Relaxed structures from a DFT study of these cases:
- N on O's site with added H near the interface of amorphous Al2O3 on bixbyite In2O3(001)
- N on O's site near the interface of amorphous Al2O3 on bixbyite In2O3(001)

They can include metastable forms and reference structures, such as a clean host or a free molecule. Learned potentials proposed many of the starting structures, and made any amorphous part.

A periodic cell (Al44HIn48NO137, charge +4, net moment 2 μB), relaxed in r2SCAN:
231
Lattice="10.1571 0 0 0 10.1571 0 0 0 26.5713" pbc="T T T"
O 6.529 4.111 0.059
O 1.972 4.526 0.322
O 3.884 9.492 0.328
In 2.678 7.806 0.965
In 7.883 2.737 1.101
In 0.084 4.993 1.097
In 0.212 9.858 1.066
In 5.295 0.594 1.235
In 7.607 7.785 1.152
In 2.714 2.792 1.259
In 5.354 5.463 1.264
O 9.316 1.278 2.072
O 1.207 6.47 2.137
O 6.313 9.129 2.131
O 4.223 4.049 2.218
O 4.011 6.819 2.341
O 1.725 9.202 2.409
O 3.68 1.352 2.543
O 8.746 4.161 2.474
O 6.799 6.367 2.523
O 9.081 8.693 2.463
O 6.517 1.777 2.599
O 1.385 3.654 2.702
In 7.831 0.157 3.305
In 2.666 5.273 3.302
In 0.489 7.793 3.64
In 4.937 2.7 3.748
In 9.982 2.695 3.67
In 5.523 7.789 3.659
In 2.674 0.18 3.982
In 7.802 5.251 4.046
O 1.357 1.723 4.835
O 6.455 3.703 4.824
O 9.12 6.837 4.795
O 4.019 8.758 4.769
O 8.752 1.289 4.863
O 3.671 4.171 4.898
O 1.746 6.383 4.883
O 6.805 9.226 4.852
O 6.332 6.47 5.234
O 1.263 9.133 5.21
O 4.114 1.367 5.279
O 9.216 4.055 5.256
In 0.165 0.517 6.197
In 2.696 2.737 6.19
In 7.791 2.717 6.199
In 5.23 4.929 6.203
In 0.173 5.613 6.187
In 2.685 7.81 6.194
In 7.772 7.809 6.176
In 5.245 9.994 6.182
O 6.352 1.381 7.193
O 1.28 4.083 7.191
O 4.121 6.471 7.193
O 9.207 9.145 7.185
O 8.755 6.397 7.547
O 1.732 1.311 7.593
O 9.119 1.747 7.641
O 6.803 4.145 7.55
O 6.437 8.773 7.622
O 3.662 9.233 7.57
O 4.026 3.689 7.672
O 1.364 6.859 7.66
In 7.774 0.18 8.362
In 2.702 5.282 8.373
In 0.513 2.729 8.703
In 5.581 2.722 8.717
In 4.89 7.824 8.706
In 9.972 7.818 8.723
In 7.78 5.274 9.034
In 2.709 0.209 9.091
O 9.143 3.7 9.836
O 6.428 6.865 9.861
O 1.348 8.802 9.943
O 6.818 1.266 9.964
O 4.062 1.767 9.954
O 1.74 4.175 9.95
O 3.655 6.413 9.959
O 8.725 9.243 9.951
O 6.373 4.072 10.291
O 9.192 6.474 10.318
O 1.284 1.407 10.39
O 4.132 9.186 10.362
In 7.803 2.728 11.191
In 2.711 2.784 11.249
In 0.175 4.939 11.201
In 5.234 5.617 11.188
In 7.764 7.792 11.246
In 5.261 0.547 11.293
In 2.724 7.849 11.267
In 0.124 10.021 11.253
O 4.129 4.127 12.207
O 1.291 6.471 12.219
O 9.216 1.384 12.365
O 6.285 9.127 12.411
O 8.788 4.128 12.557
O 6.781 6.296 12.607
O 6.47 1.851 12.668
O 4.027 6.943 12.741
O 9.091 8.78 12.651
O 3.683 1.418 12.831
O 1.426 3.713 12.756
O 1.692 9.222 12.826
In 7.739 0.17 13.373
In 2.695 5.381 13.421
In 0.445 7.709 13.74
In 10.015 2.805 13.751
In 4.935 2.887 13.757
In 5.651 7.594 13.858
In 2.549 0.364 14.139
In 7.807 5.15 14.077
O 8.972 6.712 14.619
O 3.83 4.44 14.876
O 0.963 1.421 15.032
O 6.531 3.66 15.07
O 1.792 6.647 15.074
O 7.151 8.84 15.079
O 8.457 1.146 15.185
O 5.678 1.254 15.238
N 4.078 8.943 15.197
O 9.133 3.848 15.352
O 6.169 6.308 15.472
O 9.954 8.954 15.6
Al 7.127 2.119 15.76
Al 8.536 7.891 15.785
H 6.706 9.255 15.839
Al 9.906 0.484 15.947
O 3.584 8.197 16.051
Al 4.687 0.342 16.295
O 3.149 1.104 16.273
O 1.515 3.794 16.277
Al 5.977 4.82 16.342
Al 3.093 4.629 16.442
Al 10.039 4.531 16.675
Al 1.761 2.066 16.796
Al 1.531 6.968 16.798
O 10.137 6.209 17.15
O 4.635 3.944 17.177
O 7.477 4.874 17.39
O 0.415 1.064 17.506
O 7.168 2.045 17.522
O 8.213 7.885 17.509
O 5.671 9.743 17.51
O 2.768 5.93 17.61
O 1.228 8.325 17.96
O 9.674 3.76 18.287
Al 7.771 6.351 18.344
O 2.348 2.806 18.411
Al 7.897 3.406 18.448
Al 9.729 7.991 18.611
Al 4.1 3.13 18.651
Al 6.445 0.796 18.751
Al 5.625 8.311 18.787
O 3.928 7.997 18.887
O 6.199 6.633 19.052
Al 0.574 0.699 19.297
O 4.835 1.626 19.257
Al 2.393 8.678 19.319
Al 0.984 3.582 19.387
Al 3.147 6.131 19.459
O 8.942 6.755 19.638
O 9.545 9.522 19.562
O 2.261 0.224 19.676
O 6.753 3.889 19.662
O 4.172 4.528 19.697
O 6.615 9.415 19.724
O 7.628 1.456 19.974
O 0.23 2.186 20.207
O 1.739 4.934 20.163
O 1.933 7.313 20.295
Al 5.877 5.378 20.513
Al 3.908 0.954 20.788
Al 8.107 9.847 20.752
Al 6.508 2.611 20.966
O 4.335 6.417 21.045
Al 8.55 6.757 21.41
O 3.074 2.43 21.466
Al 3.726 4.124 21.468
O 5.53 1.26 21.702
Al 9.307 2.29 21.686
O 7.212 5.706 21.654
Al 1.597 6.147 21.703
O 3.68 9.515 21.721
O 5.445 3.975 21.78
O 7.854 8.373 21.828
O 9.127 0.546 22.02
O 7.791 3.022 22.071
O 10.019 6.086 22.118
Al 3.986 7.739 22.198
O 0.175 3.406 22.567
O 2.505 4.67 22.589
O 1.457 0.98 22.914
Al 1.839 2.848 22.861
O 2.405 7.338 22.852
Al 6.909 4.277 23.104
Al 2.897 0.002 23.197
Al 10.143 0.071 23.423
Al 6.91 8.318 23.405
Al 5.707 1.21 23.481
Al 9.954 4.934 23.52
O 5.188 7.792 23.488
O 0.1 8.563 23.937
O 6.89 10.062 23.973
O 4.072 0.958 24.074
O 6.14 2.774 24.118
O 6.103 5.459 24.137
O 8.388 4.679 24.18
O 7.939 7.374 24.439
O 1.698 3.174 24.617
O 0.897 5.856 24.59
Al 1.749 7.712 24.567
O 2.487 9.363 24.648
O 9.493 1.091 24.766
Al 4.819 6.386 24.915
Al 2.354 4.902 25.242
O 4.124 4.607 25.304
Al 7.447 5.786 25.317
Al 7.922 0.4 25.381
Al 9.425 7.8 25.411
O 3.128 6.824 25.465
Al 0.487 2.275 25.591
Al 5.285 3.289 25.582
Al 3.226 0.497 25.751
O 6.009 6.769 26.291
O 0.871 8.093 26.314
O 8.597 9.188 26.299
O 4.227 2.028 26.414
O 1.6 1.184 26.524
O 6.923 1.253 26.479
O 9.601 3.276 26.533
O 8.787 6.366 26.548

A periodic cell (Al44HIn48NO137, charge +4, net moment 2 μB), relaxed in r2SCAN:
231
Lattice="10.1571 0 0 0 10.1571 0 0 0 26.5713" pbc="T T T"
O 6.521 4.065 0.095
O 1.994 4.527 0.309
O 3.896 9.48 0.33
In 2.694 7.793 0.962
In 7.894 2.715 1.106
In 0.101 4.974 1.096
In 7.624 7.777 1.147
In 0.229 9.855 1.07
In 5.307 0.582 1.237
In 2.722 2.785 1.253
In 5.373 5.448 1.266
O 9.326 1.266 2.084
O 1.214 6.458 2.139
O 6.325 9.115 2.129
O 4.223 4.043 2.224
O 4.023 6.807 2.337
O 1.734 9.188 2.411
O 3.682 1.343 2.543
O 8.752 4.152 2.475
O 6.811 6.363 2.524
O 9.09 8.684 2.462
O 6.519 1.762 2.606
O 1.387 3.644 2.692
In 7.835 0.144 3.308
In 2.669 5.264 3.302
In 0.49 7.78 3.639
In 4.934 2.69 3.749
In 9.983 2.691 3.671
In 5.524 7.783 3.656
In 2.67 0.174 3.983
In 7.801 5.244 4.046
O 1.351 1.718 4.84
O 6.447 3.701 4.824
O 9.115 6.832 4.801
O 4.014 8.747 4.769
O 8.746 1.283 4.867
O 3.662 4.161 4.903
O 1.74 6.371 4.887
O 6.799 9.219 4.854
O 6.324 6.463 5.235
O 1.254 9.127 5.211
O 4.101 1.361 5.281
O 9.21 4.048 5.26
In 0.153 0.509 6.197
In 2.684 2.731 6.197
In 7.778 2.712 6.197
In 5.217 4.926 6.205
In 0.163 5.608 6.193
In 2.673 7.803 6.194
In 7.759 7.801 6.181
In 5.231 9.987 6.181
O 6.333 1.38 7.184
O 1.263 4.077 7.207
O 4.102 6.462 7.202
O 9.193 9.139 7.19
O 1.71 1.307 7.603
O 9.102 1.744 7.639
O 6.785 4.138 7.554
O 8.74 6.388 7.555
O 6.417 8.77 7.626
O 3.637 9.231 7.572
O 4.006 3.688 7.678
O 1.35 6.855 7.668
In 7.754 0.182 8.355
In 2.682 5.274 8.387
In 0.487 2.721 8.711
In 5.561 2.72 8.717
In 4.858 7.824 8.707
In 9.955 7.809 8.729
In 7.755 5.266 9.039
In 2.67 0.197 9.099
O 9.109 3.683 9.848
O 6.395 6.851 9.838
O 6.794 1.28 9.944
O 8.705 9.248 9.948
O 4.02 1.776 9.958
O 1.708 4.164 9.974
O 3.622 6.41 9.976
O 1.308 8.792 9.971
O 6.343 4.071 10.307
O 9.169 6.467 10.328
O 1.24 1.396 10.407
O 4.075 9.185 10.362
In 7.77 2.721 11.212
In 0.135 4.909 11.213
In 5.213 5.624 11.196
In 7.724 7.808 11.212
In 5.229 0.557 11.26
In 2.664 2.771 11.277
In 2.686 7.839 11.283
In 0.072 10.021 11.276
O 4.077 4.149 12.218
O 1.248 6.43 12.242
O 6.27 9.14 12.279
O 9.153 1.369 12.406
O 6.415 1.844 12.65
O 8.765 4.133 12.584
O 6.773 6.334 12.587
O 9.048 8.776 12.676
O 1.396 3.662 12.833
O 3.993 6.955 12.762
O 3.621 1.426 12.85
O 1.599 9.183 12.866
In 7.647 0.146 13.42
In 2.666 5.376 13.456
In 4.918 2.924 13.733
In 0.339 7.635 13.716
In 9.944 2.772 13.819
In 5.633 7.683 13.806
In 2.418 0.402 14.118
In 7.845 5.254 14.078
O 8.872 6.91 14.783
O 3.856 4.5 14.914
O 6.572 3.713 15.031
O 6.869 9.01 15.009
O 0.807 1.268 15.141
O 1.713 6.7 15.067
O 8.418 1.211 15.205
O 5.589 1.415 15.196
N 3.967 9.008 15.163
O 9.186 4.012 15.342
O 6.249 6.332 15.4
Al 7.072 2.167 15.756
Al 7.944 7.915 15.872
O 3.617 8.164 15.996
Al 4.606 0.424 16.148
Al 9.695 0.482 16.212
O 3.095 1.189 16.242
O 1.497 3.822 16.274
Al 5.995 4.847 16.298
Al 3.127 4.549 16.494
O 9.297 8.979 16.607
H 6.376 9.549 16.602
Al 10.049 4.656 16.707
Al 1.697 2.087 16.805
Al 1.634 6.978 16.808
O 4.699 3.918 17.182
O 10.152 6.361 17.217
O 5.748 9.888 17.313
O 7.47 4.84 17.4
O 7.222 2.044 17.517
O 7.275 7.685 17.489
O 0.402 1.155 17.618
O 2.829 5.901 17.608
O 1.43 8.383 17.89
O 9.704 3.836 18.306
Al 9.812 8.113 18.302
O 2.387 2.845 18.383
Al 7.707 6.26 18.435
Al 7.94 3.396 18.455
Al 4.149 3.092 18.654
Al 5.888 8.118 18.701
Al 6.503 0.825 18.75
O 4.147 8.037 18.806
O 4.873 1.57 19.218
O 6.228 6.475 19.325
Al 2.586 8.674 19.253
Al 0.664 0.689 19.358
Al 1.025 3.597 19.389
Al 3.236 6.062 19.477
O 8.962 6.929 19.491
O 9.628 9.517 19.492
O 6.716 9.406 19.577
O 2.368 0.216 19.677
O 6.831 3.838 19.711
O 4.219 4.456 19.724
O 7.69 1.436 19.981
O 1.775 4.958 20.144
O 0.301 2.198 20.223
O 2.123 7.327 20.256
Al 5.96 5.31 20.641
Al 8.192 9.818 20.674
Al 3.951 0.927 20.782
Al 6.587 2.57 21.002
O 4.343 6.302 21.128
Al 8.616 6.784 21.31
O 3.138 2.417 21.478
Al 3.796 4.12 21.506
O 5.578 1.232 21.691
Al 9.374 2.264 21.697
O 7.359 5.654 21.692
Al 1.669 6.162 21.664
O 3.739 9.497 21.73
O 5.519 3.935 21.832
O 7.872 8.368 21.77
O 9.211 0.505 21.971
O 10.081 6.114 22.044
O 7.85 2.949 22.131
Al 4.02 7.715 22.189
O 0.219 3.418 22.553
O 2.535 4.655 22.587
O 2.431 7.345 22.84
O 1.499 0.975 22.906
Al 1.881 2.848 22.858
Al 6.994 4.226 23.155
Al 2.94 10.148 23.191
Al 0.031 0.054 23.41
Al 6.956 8.303 23.369
Al 5.746 1.186 23.479
Al 9.994 4.967 23.467
O 5.239 7.758 23.468
O 0.135 8.552 23.933
O 6.934 10.042 23.955
O 4.113 0.943 24.076
O 6.19 2.739 24.145
O 6.161 5.429 24.144
O 8.462 4.674 24.199
O 7.982 7.38 24.426
O 1.729 3.16 24.616
O 0.933 5.862 24.561
Al 1.785 7.7 24.556
O 2.515 9.356 24.64
O 9.518 1.085 24.739
Al 4.861 6.359 24.904
Al 2.38 4.894 25.226
O 4.152 4.587 25.276
Al 7.502 5.808 25.299
Al 7.952 0.387 25.37
O 3.168 6.809 25.449
Al 9.466 7.799 25.409
Al 0.505 2.268 25.578
Al 5.302 3.265 25.588
Al 3.243 0.484 25.749
O 6.048 6.747 26.285
O 0.908 8.082 26.308
O 8.636 9.183 26.297
O 4.237 2.012 26.416
O 1.611 1.171 26.519
O 6.948 1.217 26.485
O 9.621 3.249 26.545
O 8.819 6.367 26.545

A periodic cell (Al44HIn48NO137, charge +4, net moment 2 μB), relaxed in r2SCAN:
231
Lattice="10.1571 0 0 0 10.1571 0 0 0 26.5713" pbc="T T T"
O 6.531 4.107 0.069
O 1.976 4.529 0.329
O 3.884 9.493 0.333
In 2.678 7.806 0.965
In 7.882 2.736 1.108
In 0.083 4.992 1.097
In 0.211 9.858 1.07
In 5.294 0.594 1.241
In 7.603 7.782 1.154
In 2.713 2.79 1.259
In 5.35 5.46 1.264
O 9.314 1.276 2.082
O 1.202 6.469 2.14
O 6.31 9.127 2.137
O 4.22 4.048 2.226
O 4.006 6.817 2.343
O 1.721 9.199 2.413
O 3.676 1.35 2.55
O 8.744 4.16 2.481
O 6.793 6.365 2.529
O 9.075 8.691 2.467
O 6.513 1.776 2.609
O 1.383 3.648 2.707
In 7.825 0.154 3.309
In 2.66 5.27 3.301
In 0.481 7.789 3.64
In 9.977 2.693 3.674
In 5.515 7.787 3.66
In 4.93 2.697 3.753
In 2.666 0.177 3.985
In 7.793 5.247 4.05
O 1.348 1.72 4.844
O 6.445 3.701 4.835
O 9.111 6.832 4.798
O 4.01 8.754 4.772
O 8.742 1.286 4.872
O 3.661 4.167 4.905
O 1.736 6.376 4.884
O 6.795 9.225 4.859
O 6.319 6.467 5.239
O 1.254 9.13 5.213
O 4.105 1.365 5.287
O 9.206 4.049 5.263
In 0.154 0.512 6.199
In 2.687 2.734 6.195
In 7.78 2.713 6.205
In 5.217 4.926 6.208
In 0.163 5.607 6.187
In 2.673 7.803 6.191
In 7.759 7.804 6.178
In 5.233 9.991 6.187
O 6.337 1.38 7.208
O 1.268 4.078 7.202
O 4.102 6.462 7.2
O 9.194 9.14 7.181
O 8.739 6.387 7.546
O 1.719 1.308 7.604
O 6.789 4.137 7.562
O 6.422 8.77 7.632
O 3.646 9.229 7.569
O 9.107 1.747 7.651
O 4.012 3.688 7.683
O 1.353 6.85 7.659
In 7.761 0.179 8.359
In 2.684 5.276 8.389
In 0.508 2.724 8.711
In 5.567 2.728 8.731
In 4.863 7.815 8.704
In 9.96 7.804 8.716
In 7.766 5.262 9.038
In 2.688 0.198 9.092
O 6.395 6.839 9.839
O 9.143 3.69 9.853
O 1.339 8.786 9.934
O 8.717 9.238 9.931
O 6.81 1.279 9.98
O 4.035 1.768 9.961
O 1.721 4.165 9.972
O 3.631 6.408 9.976
O 6.369 4.062 10.325
O 9.172 6.446 10.309
O 1.254 1.399 10.417
O 4.103 9.174 10.358
In 7.835 2.705 11.181
In 0.154 4.926 11.235
In 5.208 5.613 11.207
In 7.725 7.788 11.189
In 0.118 9.986 11.247
In 5.238 0.537 11.258
In 2.684 2.779 11.279
In 2.701 7.843 11.289
O 4.052 4.171 12.242
O 1.263 6.459 12.239
O 6.349 9.228 12.332
O 9.109 1.292 12.404
O 6.294 2.071 12.611
O 8.771 4.072 12.615
O 6.75 6.335 12.589
O 9.165 8.621 12.566
O 3.685 1.437 12.844
O 1.375 3.68 12.8
O 4.025 6.978 12.773
O 1.669 9.195 12.833
H 6.384 1.55 13.435
In 2.648 5.423 13.446
In 7.927 10.016 13.523
In 9.991 2.714 13.794
In 0.419 7.664 13.815
In 4.748 2.992 13.89
In 5.656 7.647 13.893
In 7.735 5.174 14.048
In 2.601 0.303 14.127
O 8.969 6.615 14.72
O 3.723 4.496 14.925
O 1.028 1.335 15.049
O 6.466 3.744 15.042
O 7.059 8.801 14.969
O 5.88 1.334 15.07
O 1.774 6.665 15.117
O 8.547 1.106 15.166
N 4.094 8.981 15.174
O 8.97 3.598 15.472
O 6.204 6.334 15.535
O 9.833 8.904 15.567
Al 7.358 2.295 15.709
Al 8.32 7.875 15.761
Al 9.95 0.416 15.976
O 3.61 8.247 16.04
Al 4.915 0.369 16.14
O 3.353 1.219 16.166
O 1.448 3.743 16.27
Al 6.014 4.849 16.412
Al 3.035 4.593 16.515
Al 9.936 4.411 16.727
Al 1.85 2.014 16.756
Al 1.446 6.885 16.841
O 4.638 3.974 17.184
O 10.103 6.073 17.207
O 7.52 4.817 17.43
O 0.514 1.006 17.506
O 7.145 2.062 17.458
O 8.21 7.855 17.523
O 5.63 9.801 17.54
O 2.728 5.909 17.645
O 1.19 8.286 17.956
O 2.394 2.819 18.376
O 9.66 3.659 18.35
Al 7.816 6.306 18.362
Al 7.888 3.284 18.557
Al 9.689 8.024 18.622
Al 6.442 0.821 18.703
Al 4.143 3.144 18.659
Al 5.66 8.335 18.748
O 3.959 7.967 18.875
O 6.235 6.647 19.058
Al 0.623 0.69 19.308
O 4.872 1.667 19.306
Al 2.415 8.652 19.278
Al 1.013 3.562 19.388
Al 3.169 6.133 19.47
O 9.552 9.549 19.57
O 2.303 0.196 19.66
O 6.715 3.928 19.672
O 4.17 4.537 19.712
O 8.96 6.775 19.666
O 6.652 9.46 19.709
O 7.658 1.579 19.869
O 0.3 2.16 20.243
O 1.74 4.921 20.181
O 1.961 7.311 20.295
Al 5.884 5.405 20.523
Al 3.947 0.952 20.799
Al 8.118 9.84 20.751
Al 6.494 2.635 20.961
O 4.352 6.426 21.06
Al 8.559 6.762 21.426
O 3.098 2.418 21.488
Al 3.732 4.122 21.479
O 5.58 1.248 21.708
Al 9.323 2.303 21.684
O 7.218 5.715 21.675
Al 1.603 6.144 21.699
O 3.701 9.524 21.738
O 5.447 3.981 21.803
O 7.856 8.379 21.835
O 9.104 0.562 22.015
O 7.801 3.035 22.05
O 10.029 6.091 22.131
Al 3.99 7.746 22.205
O 0.181 3.41 22.581
O 2.512 4.668 22.602
O 1.448 0.98 22.917
Al 1.846 2.849 22.867
O 2.407 7.338 22.854
Al 6.917 4.281 23.104
Al 2.898 0.013 23.197
Al 10.132 0.075 23.419
Al 6.912 8.315 23.412
Al 5.72 1.208 23.489
Al 9.962 4.939 23.528
O 5.191 7.787 23.501
O 0.1 8.57 23.939
O 6.893 10.055 23.988
O 4.077 0.968 24.075
O 6.158 2.769 24.126
O 8.396 4.677 24.186
O 6.108 5.452 24.15
O 7.945 7.371 24.443
O 1.704 3.173 24.627
O 0.9 5.861 24.602
Al 1.755 7.716 24.566
O 2.495 9.366 24.647
O 9.49 1.093 24.768
Al 4.825 6.389 24.918
Al 2.358 4.905 25.248
O 4.128 4.609 25.317
Al 7.454 5.784 25.321
Al 7.924 0.398 25.39
Al 9.431 7.799 25.414
O 3.133 6.826 25.469
Al 0.488 2.273 25.593
Al 5.292 3.29 25.583
Al 3.23 0.498 25.752
O 6.014 6.77 26.299
O 0.875 8.098 26.315
O 8.601 9.186 26.306
O 4.231 2.028 26.419
O 1.6 1.183 26.528
O 6.927 1.248 26.493
O 9.604 3.271 26.542
O 8.791 6.365 26.555

A periodic cell (Al44HIn48NO137, charge +4, net moment 2 μB), relaxed in r2SCAN:
231
Lattice="10.1571 0 0 0 10.1571 0 0 0 26.5713" pbc="T T T"
O 6.533 4.113 0.051
O 1.974 4.527 0.317
O 3.885 9.491 0.323
In 2.678 7.806 0.96
In 7.883 2.736 1.093
In 0.084 4.992 1.093
In 7.607 7.784 1.147
In 0.211 9.858 1.06
In 5.296 0.593 1.228
In 2.713 2.791 1.253
In 5.353 5.462 1.259
O 9.315 1.277 2.064
O 1.207 6.47 2.129
O 6.312 9.128 2.123
O 4.222 4.047 2.211
O 4.01 6.817 2.334
O 1.723 9.201 2.401
O 3.679 1.35 2.535
O 8.744 4.159 2.466
O 6.798 6.366 2.516
O 9.079 8.693 2.457
O 6.516 1.776 2.591
O 1.382 3.653 2.694
In 7.828 0.155 3.297
In 2.664 5.271 3.294
In 0.486 7.791 3.631
In 4.934 2.697 3.74
In 9.979 2.693 3.661
In 5.52 7.787 3.651
In 2.671 0.178 3.973
In 7.798 5.247 4.038
O 1.353 1.719 4.823
O 6.451 3.699 4.814
O 9.116 6.833 4.783
O 4.014 8.755 4.756
O 6.8 9.224 4.842
O 8.748 1.286 4.854
O 3.666 4.166 4.888
O 1.741 6.379 4.871
O 9.211 4.05 5.246
O 6.328 6.466 5.223
O 1.258 9.13 5.2
O 4.11 1.364 5.27
In 0.16 0.514 6.186
In 2.69 2.732 6.179
In 7.786 2.713 6.189
In 5.226 4.924 6.192
In 0.167 5.609 6.173
In 2.68 7.807 6.18
In 7.766 7.804 6.164
In 5.239 9.989 6.171
O 6.347 1.375 7.183
O 1.27 4.077 7.179
O 4.115 6.466 7.174
O 9.199 9.141 7.169
O 6.796 4.137 7.538
O 8.748 6.389 7.532
O 1.724 1.308 7.58
O 9.111 1.742 7.631
O 1.357 6.854 7.641
O 6.431 8.768 7.612
O 3.657 9.228 7.557
O 4.019 3.684 7.66
In 7.767 0.176 8.351
In 2.692 5.276 8.352
In 0.502 2.725 8.694
In 5.572 2.712 8.703
In 4.883 7.816 8.69
In 9.966 7.813 8.702
In 7.778 5.261 9.02
In 2.699 0.204 9.075
O 9.132 3.69 9.832
O 6.423 6.848 9.836
O 4.053 1.758 9.938
O 1.728 4.177 9.939
O 3.643 6.407 9.929
O 1.338 8.797 9.914
O 8.721 9.237 9.934
O 6.809 1.256 9.959
O 6.363 4.054 10.275
O 9.195 6.467 10.296
O 4.116 9.176 10.349
O 1.272 1.407 10.374
In 7.787 2.717 11.188
In 2.701 2.785 11.23
In 0.164 4.936 11.196
In 5.223 5.598 11.157
In 2.703 7.837 11.239
In 7.763 7.78 11.22
In 0.114 10.017 11.236
In 5.247 0.534 11.279
O 4.124 4.113 12.197
O 1.279 6.473 12.229
O 9.202 1.381 12.358
O 6.29 9.108 12.367
O 8.761 4.126 12.543
O 6.796 6.271 12.57
O 9.078 8.769 12.637
O 6.448 1.821 12.68
O 1.413 3.718 12.745
O 4.036 6.893 12.663
O 3.658 1.432 12.803
O 1.648 9.251 12.771
In 7.735 0.15 13.353
In 2.693 5.381 13.41
In 9.988 2.821 13.737
In 4.916 2.869 13.748
In 0.45 7.732 13.746
In 5.654 7.56 13.79
In 2.493 0.405 14.096
In 7.804 5.15 14.082
O 8.978 6.723 14.619
N 3.878 8.807 14.729
O 3.82 4.433 14.867
O 0.919 1.449 15.025
O 6.516 3.577 15.083
O 1.87 6.758 15.081
O 7.107 8.815 15.051
O 8.402 1.141 15.189
O 5.578 1.13 15.306
O 9.161 3.915 15.322
O 6.177 6.241 15.397
O 9.919 8.983 15.591
Al 7.017 2.015 15.788
Al 8.515 7.908 15.77
H 6.659 9.284 15.774
Al 9.867 0.509 15.947
O 3.942 8.699 15.984
O 3.083 1.069 16.266
O 1.519 3.814 16.28
Al 5.981 4.779 16.319
Al 4.597 0.278 16.448
Al 3.102 4.635 16.442
Al 10.046 4.559 16.67
Al 1.735 2.078 16.792
Al 1.56 6.992 16.801
O 4.632 3.932 17.172
O 0.016 6.231 17.16
O 7.467 4.879 17.38
O 0.385 1.083 17.504
O 7.155 2.034 17.544
O 8.209 7.873 17.497
O 2.804 5.954 17.598
O 5.708 9.751 17.592
O 1.244 8.348 17.951
O 9.672 3.775 18.275
Al 7.758 6.353 18.344
O 2.343 2.808 18.405
Al 7.895 3.413 18.432
Al 9.741 7.973 18.589
Al 4.095 3.131 18.653
Al 6.459 0.794 18.797
Al 5.632 8.322 18.839
O 3.931 8.018 18.891
O 6.197 6.638 19.067
Al 0.563 0.699 19.288
O 4.828 1.626 19.257
Al 2.392 8.688 19.327
Al 0.98 3.587 19.381
Al 3.156 6.14 19.456
O 8.942 6.749 19.628
O 9.548 9.509 19.554
O 2.254 0.235 19.675
O 6.763 3.889 19.662
O 4.178 4.532 19.693
O 6.615 9.415 19.794
O 7.644 1.457 19.999
O 0.225 2.19 20.197
O 1.744 4.937 20.152
O 1.929 7.314 20.287
Al 5.881 5.378 20.517
Al 3.906 0.961 20.791
Al 8.128 9.834 20.769
Al 6.514 2.619 20.973
O 4.335 6.423 21.041
Al 8.56 6.75 21.403
O 3.072 2.437 21.462
Al 3.727 4.128 21.464
O 5.525 1.273 21.702
Al 9.305 2.289 21.678
O 7.218 5.705 21.655
Al 1.601 6.148 21.698
O 3.68 9.518 21.716
O 5.446 3.981 21.779
O 7.883 8.362 21.843
O 9.143 0.545 22.022
O 7.795 3.024 22.08
O 10.026 6.08 22.113
Al 3.99 7.742 22.198
O 0.176 3.404 22.559
O 2.505 4.675 22.583
O 2.406 7.342 22.846
O 1.465 0.982 22.915
Al 1.839 2.849 22.856
Al 6.914 4.279 23.108
Al 2.902 0.001 23.195
Al 10.154 0.071 23.426
Al 6.919 8.313 23.405
Al 5.711 1.21 23.48
Al 9.959 4.931 23.518
O 5.194 7.793 23.484
O 0.102 8.561 23.936
O 6.897 10.062 23.965
O 4.078 0.954 24.073
O 6.141 2.776 24.115
O 6.106 5.461 24.136
O 8.393 4.68 24.18
O 7.941 7.372 24.446
O 1.698 3.18 24.612
O 0.899 5.859 24.586
Al 1.75 7.712 24.563
O 2.487 9.363 24.645
O 9.498 1.091 24.765
Al 4.822 6.387 24.913
Al 2.356 4.906 25.239
O 4.126 4.608 25.301
Al 7.45 5.783 25.32
Al 7.926 0.399 25.375
Al 9.429 7.797 25.41
O 3.13 6.824 25.459
Al 0.49 2.277 25.587
Al 5.287 3.29 25.579
Al 3.228 0.497 25.747
O 6.009 6.77 26.29
O 0.874 8.092 26.31
O 8.6 9.188 26.295
O 4.229 2.029 26.409
O 1.603 1.185 26.518
O 6.923 1.253 26.471
O 9.603 3.276 26.528
O 8.79 6.364 26.55
